Relaxed structures from a DFT study of C on N's site at the intrinsic stacking fault on (111) in AlN (F-43m)

They can include metastable forms, forms that only their symmetry keeps from distorting, and reference structures, such as a clean host or a free molecule. Many lattices were held, and may come from another functional. Learned potentials proposed many of the starting structures, and made any amorphous part.

A periodic cell with the fault and a point defect at one site (132 Al, 1 C and 131 N atoms, charge -1), relaxed in r2SCAN:
264
Lattice="9.2651 -5.3492 0 0 10.6984 0 0 0 27.6933" pbc="T T T"
Al 4.634 -2.675 0.015
Al 7.722 -2.675 0.014
Al 0.002 -0.001 0.013
Al 3.09 -0.001 0.013
Al 6.178 0 0.015
Al 1.546 2.674 0.013
Al 4.635 2.674 0.014
Al 7.723 2.674 0.015
Al 0.001 5.348 0.015
Al 3.09 5.348 0.015
Al 6.178 5.349 0.015
Al 1.546 8.022 0.014
N 4.635 -2.675 1.908
N 7.723 -2.675 1.908
N 0.003 0 1.906
N 3.091 0 1.906
N 6.179 0 1.908
N 1.547 2.674 1.906
N 4.636 2.674 1.908
N 7.724 2.674 1.908
N 0.002 5.348 1.908
N 3.091 5.348 1.908
N 6.18 5.349 1.908
N 1.547 8.023 1.908
Al 6.179 -3.566 2.538
Al 1.547 -0.892 2.536
Al 4.635 -0.892 2.537
Al 7.723 -0.892 2.538
Al 0.002 1.783 2.536
Al 3.091 1.783 2.536
Al 6.18 1.783 2.538
Al 1.547 4.457 2.537
Al 4.636 4.458 2.538
Al 7.724 4.458 2.537
Al 0.003 7.131 2.538
Al 3.091 7.131 2.538
N 6.179 -3.566 4.428
N 1.548 -0.892 4.426
N 4.635 -0.891 4.426
N 7.723 -0.891 4.428
N 0.003 1.783 4.426
N 3.092 1.783 4.426
N 6.181 1.784 4.428
N 1.547 4.457 4.426
N 4.637 4.458 4.428
N 7.725 4.458 4.426
N 0.003 7.131 4.428
N 3.092 7.131 4.428
Al 7.724 -4.457 5.059
Al 3.092 -1.784 5.059
Al 6.179 -1.782 5.061
Al 1.548 0.891 5.057
Al 4.636 0.892 5.059
Al 7.724 0.891 5.063
Al 0.003 3.566 5.059
Al 3.092 3.566 5.059
Al 6.182 3.567 5.061
Al 1.547 6.239 5.061
Al 4.636 6.241 5.063
Al 0.004 8.915 5.059
N 7.724 -4.457 6.945
N 3.092 -1.785 6.945
N 6.177 -1.781 6.947
N 1.548 0.892 6.942
N 4.637 0.893 6.945
N 0.002 3.566 6.945
N 3.093 3.567 6.945
N 6.183 3.568 6.947
N 1.548 6.237 6.947
N 0.004 8.914 6.945
N 7.724 0.892 6.951
N 4.636 6.241 6.951
Al 4.635 -2.674 7.586
Al 7.721 -2.673 7.58
Al 0.003 0 7.578
Al 3.092 0 7.578
Al 6.179 0.001 7.586
Al 1.548 2.675 7.578
Al 4.639 2.676 7.58
Al 7.726 2.675 7.586
Al 0.003 5.348 7.586
Al 3.092 5.348 7.586
Al 6.182 5.35 7.586
Al 1.548 8.021 7.58
N 4.633 -2.674 9.473
N 7.718 -2.671 9.461
N 0.002 0 9.459
N 3.092 -0.001 9.459
N 6.177 0.002 9.473
N 1.547 2.676 9.459
N 4.642 2.678 9.461
N 7.726 2.676 9.473
N 0.003 5.346 9.473
N 3.091 5.346 9.473
N 6.182 5.351 9.473
N 1.547 8.017 9.461
Al 6.179 -3.563 10.111
Al 4.631 -0.889 10.112
Al 7.721 -0.893 10.111
Al 0 1.785 10.095
Al 3.094 1.785 10.095
Al 6.18 1.786 10.111
Al 1.547 4.452 10.112
Al 4.638 4.457 10.111
Al 7.728 4.461 10.112
Al 0.005 7.131 10.111
Al 3.089 7.131 10.111
Al 1.547 9.803 10.095
N 6.175 -3.563 11.996
N 9.252 -3.558 11.96
N 4.629 -0.889 11.998
N 7.718 -0.891 11.996
N 3.104 1.791 11.96
N 6.182 1.787 11.996
N 1.546 4.452 11.998
N 4.639 4.459 11.996
N 7.727 4.46 11.999
N 0.003 7.128 11.996
N 3.088 7.128 11.996
N 1.546 9.79 11.96
Al 7.731 -4.45 12.634
Al 6.173 -1.78 12.633
Al 9.264 -1.794 12.634
Al 1.546 0.891 12.636
Al 4.626 0.899 12.634
Al 7.722 0.891 12.632
Al 3.092 3.555 12.634
Al 6.184 3.569 12.633
Al 1.546 6.234 12.633
Al 4.634 6.241 12.632
Al 0.012 8.919 12.634
Al 3.079 8.919 12.634
N 6.166 -1.777 14.515
N 9.24 -1.758 14.513
C 1.544 0.891 14.526
N 4.667 0.901 14.513
N 7.72 0.891 14.512
N 9.256 3.531 14.513
N 3.114 3.591 14.513
N 6.187 3.572 14.515
N 1.544 6.228 14.515
N 4.632 6.241 14.512
N 7.686 6.25 14.513
N 3.097 8.881 14.513
Al 6.165 -3.56 15.129
Al 9.263 -3.565 15.129
Al 4.615 -0.882 15.122
Al 7.709 -0.886 15.129
Al 3.09 1.784 15.128
Al 6.188 1.79 15.129
Al 1.544 4.437 15.123
Al 4.644 4.464 15.129
Al 7.738 4.467 15.123
Al 0 7.118 15.129
Al 3.088 7.119 15.129
Al 1.544 9.804 15.129
N 9.236 -3.551 17.039
N 4.627 -0.89 17.017
N 7.712 -0.887 17.02
N 3.115 1.798 17.039
N 6.184 1.787 17.02
N 9.263 1.773 17.02
N 1.543 4.453 17.018
N 4.639 4.463 17.02
N 7.724 4.46 17.018
N 3.088 7.122 17.02
N 6.167 7.136 17.02
N 1.543 9.775 17.039
Al 7.715 -4.453 17.628
Al 6.17 -1.781 17.624
Al 9.258 -1.782 17.628
Al 1.543 0.891 17.565
Al 4.636 0.896 17.628
Al 7.72 0.891 17.629
Al 3.093 3.567 17.627
Al 6.18 3.569 17.624
Al 1.543 6.235 17.624
Al 4.631 6.24 17.629
Al 0.001 8.909 17.628
Al 3.085 8.909 17.628
N 6.175 -1.784 19.528
N 9.262 -1.778 19.531
N 1.542 0.891 19.504
N 4.636 0.889 19.531
N 7.719 0.891 19.531
N 3.088 3.571 19.531
N 6.175 3.565 19.528
N 9.259 3.562 19.532
N 1.543 6.24 19.528
N 4.631 6.24 19.531
N 7.714 6.238 19.532
N 3.09 8.911 19.532
Al 4.632 -2.675 20.147
Al 7.72 -2.676 20.143
Al 0.003 0.002 20.133
Al 3.082 0.002 20.133
Al 6.176 -0.002 20.147
Al 9.264 0 20.147
Al 1.543 2.669 20.133
Al 4.63 2.674 20.143
Al 7.718 2.674 20.148
Al 3.086 5.35 20.147
Al 6.174 5.347 20.147
Al 1.542 8.024 20.143
N 7.719 -2.675 22.046
N -0.001 0 22.041
N 3.086 0 22.041
N 6.176 -0.001 22.049
N 9.264 0 22.049
N 1.543 2.673 22.041
N 4.631 2.674 22.046
N 7.719 2.674 22.049
N 3.087 5.349 22.049
N 6.175 5.348 22.049
N 1.543 8.023 22.046
N 4.632 8.023 22.049
Al 1.543 -0.891 22.661
Al 4.629 -0.891 22.664
Al 7.72 -0.893 22.667
Al 0 1.782 22.661
Al 3.086 1.782 22.661
Al 6.175 1.782 22.666
Al 9.264 1.783 22.666
Al 1.543 4.455 22.664
Al 4.631 4.457 22.666
Al 7.721 4.458 22.664
Al 3.087 7.132 22.666
Al 6.176 7.131 22.667
N 6.176 -3.567 24.566
N 1.544 -0.892 24.562
N 4.631 -0.892 24.564
N 7.72 -0.892 24.566
N 0 1.782 24.562
N 3.088 1.782 24.562
N 6.176 1.783 24.565
N 1.544 4.456 24.564
N 4.632 4.457 24.566
N 7.721 4.457 24.564
N 0 7.132 24.566
N 3.088 7.131 24.565
Al 7.721 -4.458 25.186
Al 3.088 -1.783 25.186
Al 6.176 -1.783 25.187
Al 1.544 0.891 25.184
Al 4.632 0.891 25.186
Al 7.721 0.891 25.187
Al 0 3.565 25.186
Al 3.088 3.565 25.186
Al 6.177 3.566 25.187
Al 1.544 6.239 25.187
Al 4.632 6.24 25.187
Al 0 8.915 25.186
N 7.722 -4.458 27.082
N 3.089 -1.784 27.082
N 6.177 -1.783 27.083
N 1.546 0.891 27.081
N 4.634 0.891 27.082
N 7.722 0.891 27.083
N 0.001 3.565 27.082
N 3.09 3.565 27.082
N 6.179 3.566 27.083
N 1.546 6.239 27.083
N 4.634 6.24 27.083
N 0.002 8.915 27.082

A periodic cell with the fault and a point defect at one site (132 Al, 1 C and 131 N atoms, charge -1), relaxed in r2SCAN:
264
Lattice="9.2651 -5.3492 0 0 10.6984 0 0 0 27.6933" pbc="T T T"
Al 4.634 -2.675 0.014
Al 7.722 -2.676 0.014
Al 0.001 -0.001 0.013
Al 3.089 -0.001 0.015
Al 6.178 -0.001 0.014
Al 1.546 2.673 0.015
Al 4.633 2.673 0.015
Al 7.722 2.673 0.014
Al 0.001 5.348 0.014
Al 3.089 5.348 0.014
Al 6.177 5.348 0.014
Al 1.545 8.023 0.014
N 4.634 -2.676 1.91
N 7.722 -2.676 1.909
N 0.001 -0.001 1.909
N 3.089 -0.001 1.91
N 6.178 -0.001 1.909
N 1.545 2.673 1.91
N 4.634 2.673 1.91
N 7.722 2.673 1.909
N 0.001 5.348 1.909
N 3.089 5.348 1.909
N 6.178 5.348 1.909
N 1.545 8.022 1.909
Al 6.178 -3.568 2.535
Al 1.545 -0.893 2.535
Al 4.634 -0.893 2.535
Al 7.722 -0.893 2.535
Al 0.001 1.782 2.535
Al 3.089 1.782 2.536
Al 6.178 1.782 2.535
Al 1.545 4.456 2.535
Al 4.633 4.456 2.535
Al 7.722 4.456 2.535
Al 0.001 7.131 2.535
Al 3.089 7.131 2.535
N 6.178 -3.568 4.428
N 1.545 -0.893 4.428
N 4.633 -0.893 4.428
N 7.721 -0.893 4.428
N 0.001 1.782 4.428
N 3.089 1.782 4.428
N 6.178 1.782 4.428
N 1.545 4.456 4.428
N 4.634 4.456 4.428
N 7.722 4.456 4.428
N 0.001 7.131 4.428
N 3.089 7.13 4.428
Al 7.722 -4.459 5.057
Al 6.177 -1.785 5.057
Al 1.545 0.89 5.057
Al 4.634 0.89 5.057
Al 7.722 0.89 5.057
Al 0 3.565 5.057
Al 3.089 3.565 5.056
Al 6.178 3.565 5.057
Al 1.545 6.239 5.057
Al 4.634 6.239 5.057
Al 0.001 8.914 5.057
Al 3.089 8.913 5.057
N 7.722 -4.458 6.946
N 6.176 -1.784 6.946
N 1.545 0.89 6.945
N 4.633 0.89 6.945
N 7.721 0.891 6.946
N 0 3.565 6.946
N 3.089 3.565 6.945
N 6.178 3.565 6.946
N 1.544 6.238 6.946
N 4.634 6.238 6.946
N 0.002 8.914 6.946
N 3.089 8.913 6.946
Al 7.721 -2.675 7.579
Al 0.001 -0.001 7.578
Al 3.089 -0.002 7.577
Al 6.177 -0.001 7.579
Al 1.544 2.674 7.576
Al 4.634 2.674 7.576
Al 7.722 2.674 7.579
Al -0.001 5.348 7.579
Al 3.089 5.348 7.578
Al 6.179 5.348 7.579
Al 1.545 8.021 7.579
Al 4.633 8.021 7.579
N 7.719 -2.674 9.465
N 0.001 -0.001 9.465
N 3.089 -0.002 9.461
N 6.176 -0.001 9.465
N 9.263 0 9.465
N 1.543 2.674 9.461
N 4.634 2.674 9.461
N 7.723 2.675 9.465
N 3.089 5.348 9.465
N 6.179 5.349 9.465
N 1.545 8.02 9.465
N 4.632 8.02 9.465
Al 6.177 -3.567 10.105
Al 9.264 -3.565 10.099
Al 4.632 -0.895 10.099
Al 7.72 -0.892 10.105
Al 3.089 1.782 10.095
Al 6.179 1.784 10.099
Al 1.542 4.457 10.099
Al 4.635 4.457 10.099
Al 7.722 4.457 10.105
Al 0 7.131 10.105
Al 3.089 7.13 10.105
Al 1.545 9.804 10.099
N 6.177 -3.567 11.99
N 9.261 -3.564 11.98
N 4.632 -0.897 11.98
N 7.72 -0.892 11.991
N 3.088 1.783 11.974
N 6.181 1.785 11.98
N 1.54 4.459 11.98
N 4.637 4.459 11.98
N 7.722 4.457 11.991
N 0 7.132 11.99
N 3.088 7.131 11.991
N 1.544 9.801 11.98
Al 7.722 -4.457 12.629
Al 3.088 -1.782 12.629
Al 6.175 -1.783 12.629
Al 1.542 0.89 12.613
Al 4.635 0.89 12.613
Al 7.72 0.892 12.629
Al 0.002 3.565 12.628
Al 3.088 3.568 12.613
Al 6.175 3.565 12.629
Al 1.544 6.239 12.629
Al 4.633 6.239 12.629
Al 0.001 8.915 12.629
N 3.088 -1.778 14.507
N 6.18 -1.785 14.506
N 1.529 0.883 14.47
N 4.647 0.883 14.47
N 7.724 0.889 14.506
N 0.004 3.563 14.507
N 3.088 3.583 14.47
N 6.172 3.564 14.507
N 9.262 3.564 14.505
N 1.544 6.244 14.505
N 4.632 6.244 14.505
N 7.718 6.239 14.505
Al 6.177 -3.566 15.133
Al 1.542 -0.88 15.136
Al 4.635 -0.88 15.135
Al 7.725 -0.894 15.132
Al 0.009 1.775 15.136
Al 3.088 1.783 15.133
Al 6.168 1.775 15.136
Al 1.555 4.454 15.136
Al 4.621 4.453 15.136
Al 7.716 4.455 15.132
Al 0 7.132 15.133
Al 3.088 7.137 15.132
N 6.177 -3.566 17.015
N 9.232 -3.577 17.015
N 4.659 -0.916 17.015
N 7.732 -0.898 17.014
C 3.088 1.783 17.022
N 6.211 1.772 17.015
N 1.537 4.492 17.015
N 4.64 4.492 17.016
N 7.71 4.451 17.014
N 0 7.132 17.015
N 3.088 7.145 17.014
N 1.518 9.783 17.015
Al 3.089 -1.762 17.622
Al 6.189 -1.788 17.63
Al 1.545 0.892 17.636
Al 4.632 0.892 17.636
Al 7.732 0.883 17.63
Al 0.018 3.556 17.622
Al 3.088 3.565 17.636
Al 6.159 3.556 17.622
Al 9.253 3.561 17.63
Al 7.711 6.232 17.63
Al 1.546 6.254 17.63
Al 4.631 6.254 17.63
N 3.089 -1.776 19.526
N 6.187 -1.787 19.532
N 7.729 0.885 19.532
N 0.006 3.563 19.526
N 6.171 3.563 19.526
N 9.255 3.563 19.532
N 7.713 6.234 19.532
N 1.546 6.251 19.532
N 4.631 6.251 19.532
N 1.522 0.879 19.562
N 4.655 0.879 19.562
N 3.089 3.592 19.562
Al 4.634 -2.666 20.145
Al 7.728 -2.68 20.145
Al 3.088 0.01 20.143
Al 1.553 2.67 20.143
Al 4.624 2.67 20.143
Al 7.714 2.669 20.145
Al 0.008 5.346 20.145
Al 6.169 5.346 20.145
Al 1.543 8.033 20.145
Al 6.186 -0.005 20.158
Al 9.256 5.344 20.158
Al 3.088 5.36 20.158
N 4.634 -2.671 22.049
N 7.724 -2.677 22.049
N 7.718 2.672 22.049
N 0.004 5.348 22.049
N 6.173 5.348 22.049
N 1.544 8.028 22.049
N 3.089 0 22.055
N 6.186 -0.005 22.061
N 1.545 2.675 22.055
N 4.633 2.675 22.055
N 9.257 5.344 22.061
N 3.089 5.359 22.061
Al 6.177 -3.566 22.664
Al 1.544 -0.889 22.668
Al 4.634 -0.889 22.668
Al 7.727 -0.895 22.67
Al 0.003 1.781 22.668
Al 3.089 1.783 22.668
Al 6.175 1.781 22.668
Al 1.548 4.457 22.668
Al 4.63 4.457 22.668
Al 7.715 4.454 22.67
Al 0.001 7.132 22.664
Al 3.089 7.139 22.67
N 6.177 -3.567 24.566
N 1.544 -0.892 24.571
N 4.634 -0.892 24.571
N 7.725 -0.894 24.571
N 0.001 1.782 24.571
N 3.089 1.782 24.571
N 6.178 1.782 24.571
N 1.546 4.458 24.571
N 4.633 4.458 24.571
N 7.719 4.455 24.571
N 0.001 7.132 24.566
N 3.089 7.135 24.571
Al 7.721 -4.459 25.187
Al 3.089 -1.781 25.189
Al 6.178 -1.784 25.187
Al 1.545 0.891 25.188
Al 4.633 0.891 25.188
Al 7.722 0.89 25.187
Al 0.003 3.564 25.189
Al 3.089 3.565 25.188
Al 6.176 3.565 25.189
Al 1.545 6.241 25.187
Al 4.633 6.241 25.187
Al 0 8.915 25.187
N 3.089 -1.783 27.087
N 6.178 -1.785 27.085
N 1.545 0.89 27.087
N 4.634 0.89 27.087
N 7.722 0.89 27.085
N 0.002 3.564 27.087
N 3.089 3.565 27.087
N 6.177 3.565 27.087
N 1.545 6.24 27.085
N 4.634 6.24 27.085
N 7.721 6.239 27.085
N 0.001 8.914 27.085

A periodic cell with the fault and a point defect at one site (132 Al, 1 C and 131 N atoms, charge -1), relaxed in r2SCAN:
264
Lattice="9.2651 -5.3492 0 0 10.6984 0 0 0 27.6933" pbc="T T T"
Al 7.72 -2.675 0.015
Al 0 -0.001 0.014
Al 3.088 -0.001 0.014
Al 6.176 -0.001 0.014
Al 1.544 2.674 0.014
Al 4.632 2.674 0.014
Al 7.721 2.674 0.015
Al -0.001 5.349 0.015
Al 3.088 5.348 0.014
Al 6.177 5.349 0.015
Al 1.544 8.022 0.015
Al 4.632 8.022 0.015
N 7.72 -2.675 1.906
N 0.001 0 1.905
N 3.088 -0.001 1.904
N 6.176 0 1.904
N 9.264 0 1.906
N 1.544 2.674 1.904
N 4.633 2.674 1.904
N 7.721 2.674 1.906
N 3.088 5.348 1.905
N 6.177 5.349 1.906
N 1.544 8.022 1.906
N 4.632 8.022 1.906
Al 6.176 -3.567 2.541
Al 4.632 -0.893 2.538
Al 7.719 -0.891 2.539
Al -0.001 1.783 2.538
Al 3.088 1.782 2.537
Al 6.177 1.783 2.538
Al 1.543 4.457 2.538
Al 4.633 4.457 2.538
Al 7.722 4.458 2.539
Al 0 7.132 2.541
Al 3.088 7.13 2.539
Al 1.544 9.806 2.538
N 6.177 -3.567 4.43
N 4.632 -0.893 4.425
N 7.718 -0.89 4.426
N -0.001 1.783 4.425
N 3.088 1.783 4.423
N 6.177 1.783 4.425
N 1.543 4.457 4.425
N 4.633 4.457 4.425
N 7.724 4.459 4.426
N 0 7.132 4.43
N 3.088 7.129 4.426
N 1.544 9.805 4.425
Al 7.722 -4.457 5.066
Al 6.175 -1.783 5.066
Al 9.262 -1.782 5.061
Al 1.544 0.891 5.06
Al 4.633 0.891 5.06
Al 7.72 0.892 5.066
Al 3.088 3.566 5.06
Al 6.179 3.567 5.06
Al 1.544 6.239 5.066
Al 4.633 6.239 5.066
Al 0.001 8.916 5.066
Al 3.088 8.912 5.06
N 9.26 -1.78 6.942
N 1.543 0.891 6.942
N 4.633 0.891 6.942
N 3.088 3.567 6.942
N 6.182 3.569 6.942
N 3.088 8.909 6.942
N 7.723 -4.457 6.952
N 6.175 -1.782 6.952
N 7.719 0.893 6.952
N 1.544 6.239 6.952
N 4.633 6.239 6.952
N 0.002 8.916 6.952
Al 7.721 -2.673 7.59
Al 0.003 0.002 7.591
Al 3.088 -0.004 7.579
Al 6.173 0.002 7.591
Al 9.264 -0.001 7.59
Al 1.541 2.676 7.579
Al 4.636 2.676 7.579
Al 7.721 2.676 7.59
Al 3.088 5.345 7.591
Al 6.178 5.348 7.59
Al 1.546 8.023 7.59
Al 4.631 8.023 7.59
N 3.088 -0.017 9.446
N 1.529 2.683 9.446
N 4.648 2.683 9.446
N 7.719 -2.673 9.476
N 0.001 0.001 9.478
N 6.176 0.001 9.478
N 9.263 0.001 9.476
N 7.723 2.676 9.476
N 3.088 5.348 9.478
N 6.179 5.35 9.476
N 1.545 8.021 9.476
N 4.632 8.022 9.476
Al 6.177 -3.566 10.112
Al 1.551 -0.886 10.116
Al 4.626 -0.886 10.116
Al 7.72 -0.891 10.114
Al 0.008 1.786 10.116
Al 3.088 1.783 10.117
Al 6.169 1.786 10.116
Al 1.545 4.449 10.116
Al 4.632 4.45 10.116
Al 7.722 4.458 10.114
Al 0 7.132 10.112
Al 3.089 7.131 10.114
N 6.177 -3.566 12.002
N 9.23 -3.57 12.005
N 4.655 -0.92 12.005
N 7.728 -0.895 12.005
C 3.089 1.783 12.012
N 6.213 1.779 12.005
N 1.53 4.491 12.005
N 4.647 4.491 12.005
N 7.714 4.454 12.005
N 0.001 7.133 12.002
N 3.089 7.141 12.005
N 1.523 9.778 12.005
Al 3.089 -1.768 12.625
Al 6.187 -1.789 12.628
Al 1.54 0.89 12.624
Al 4.637 0.89 12.624
Al 7.732 0.887 12.628
Al 0.013 3.559 12.626
Al 3.089 3.571 12.624
Al 6.165 3.559 12.625
Al 9.256 3.56 12.628
Al 7.711 6.236 12.628
Al 1.544 6.253 12.628
Al 4.634 6.253 12.628
N 3.089 -1.78 14.518
N 6.184 -1.788 14.519
N 1.518 0.877 14.537
N 4.66 0.877 14.537
N 7.729 0.889 14.519
N 0.003 3.565 14.518
N 3.089 3.597 14.537
N 6.175 3.565 14.518
N 9.259 3.562 14.519
N 1.544 6.25 14.519
N 4.634 6.249 14.519
N 7.714 6.238 14.519
Al 6.177 -3.566 15.128
Al 9.261 -3.569 15.127
Al 4.638 -0.893 15.127
Al 7.725 -0.893 15.125
Al 3.089 1.784 15.065
Al 6.181 1.78 15.127
Al 1.546 4.464 15.127
Al 4.632 4.463 15.127
Al 7.718 4.456 15.125
Al 0 7.133 15.128
Al 3.089 7.137 15.125
Al 1.54 9.805 15.127
N 6.177 -3.566 17.019
N 9.26 -3.563 17.02
N 4.633 -0.897 17.02
N 7.72 -0.89 17.017
N 3.089 1.784 16.991
N 6.183 1.786 17.02
N 1.54 4.461 17.02
N 4.638 4.462 17.02
N 7.723 4.459 17.017
N 0.001 7.133 17.019
N 3.089 7.132 17.017
N 1.544 9.801 17.02
Al 7.721 -4.457 17.624
Al 3.089 -1.784 17.624
Al 6.177 -1.783 17.624
Al 1.549 0.894 17.607
Al 4.629 0.895 17.607
Al 7.721 0.892 17.624
Al -0.001 3.567 17.624
Al 3.089 3.562 17.607
Al 6.179 3.567 17.624
Al 1.544 6.241 17.624
Al 4.633 6.241 17.624
Al 0.001 8.916 17.624
N 7.721 -4.458 19.526
N 3.089 -1.784 19.525
N 6.177 -1.783 19.525
N 1.546 0.892 19.516
N 4.632 0.892 19.516
N 7.722 0.892 19.525
N 0 3.567 19.525
N 3.089 3.565 19.516
N 6.178 3.567 19.525
N 1.545 6.241 19.525
N 4.633 6.242 19.525
N 0 8.915 19.526
Al 4.633 -2.674 20.143
Al 7.721 -2.674 20.143
Al 0.003 0.001 20.14
Al 3.089 0.002 20.137
Al 6.175 0.002 20.14
Al 1.546 2.674 20.137
Al 4.632 2.674 20.137
Al 7.721 2.675 20.144
Al 0.001 5.349 20.143
Al 3.089 5.347 20.14
Al 6.177 5.349 20.143
Al 1.545 8.024 20.143
N 4.633 -2.675 22.043
N 7.721 -2.675 22.043
N 0.001 0 22.04
N 3.089 0 22.039
N 6.176 0 22.04
N 1.545 2.674 22.039
N 4.633 2.674 22.039
N 7.722 2.675 22.043
N 0 5.349 22.043
N 3.089 5.348 22.04
N 6.177 5.349 22.043
N 1.544 8.023 22.043
Al 6.177 -3.566 22.665
Al 1.545 -0.891 22.663
Al 4.632 -0.891 22.663
Al 7.72 -0.891 22.663
Al 0.001 1.783 22.663
Al 3.089 1.783 22.661
Al 6.176 1.783 22.663
Al 1.544 4.457 22.663
Al 4.633 4.457 22.663
Al 7.722 4.458 22.664
Al 0 7.132 22.665
Al 3.089 7.131 22.663
N 6.177 -3.567 24.561
N 1.545 -0.892 24.56
N 4.632 -0.892 24.56
N 7.72 -0.892 24.561
N 0 1.783 24.56
N 3.088 1.783 24.559
N 6.177 1.783 24.56
N 1.544 4.457 24.56
N 4.633 4.457 24.56
N 7.722 4.458 24.561
N 0 7.132 24.561
N 3.088 7.131 24.561
Al 7.721 -4.458 25.186
Al 3.088 -1.784 25.186
Al 6.176 -1.783 25.186
Al 1.545 0.891 25.185
Al 4.632 0.891 25.185
Al 7.721 0.891 25.186
Al 0 3.566 25.186
Al 3.088 3.565 25.185
Al 6.177 3.566 25.186
Al 1.544 6.24 25.186
Al 4.633 6.24 25.186
Al 0.001 8.915 25.186
N 7.721 -4.458 27.08
N 6.176 -1.784 27.079
N 1.544 0.891 27.078
N 4.632 0.891 27.078
N 7.72 0.891 27.079
N -0.001 3.566 27.079
N 3.088 3.565 27.078
N 6.177 3.566 27.079
N 1.544 6.239 27.079
N 4.632 6.239 27.079
N 0 8.915 27.079
N 3.088 8.914 27.079
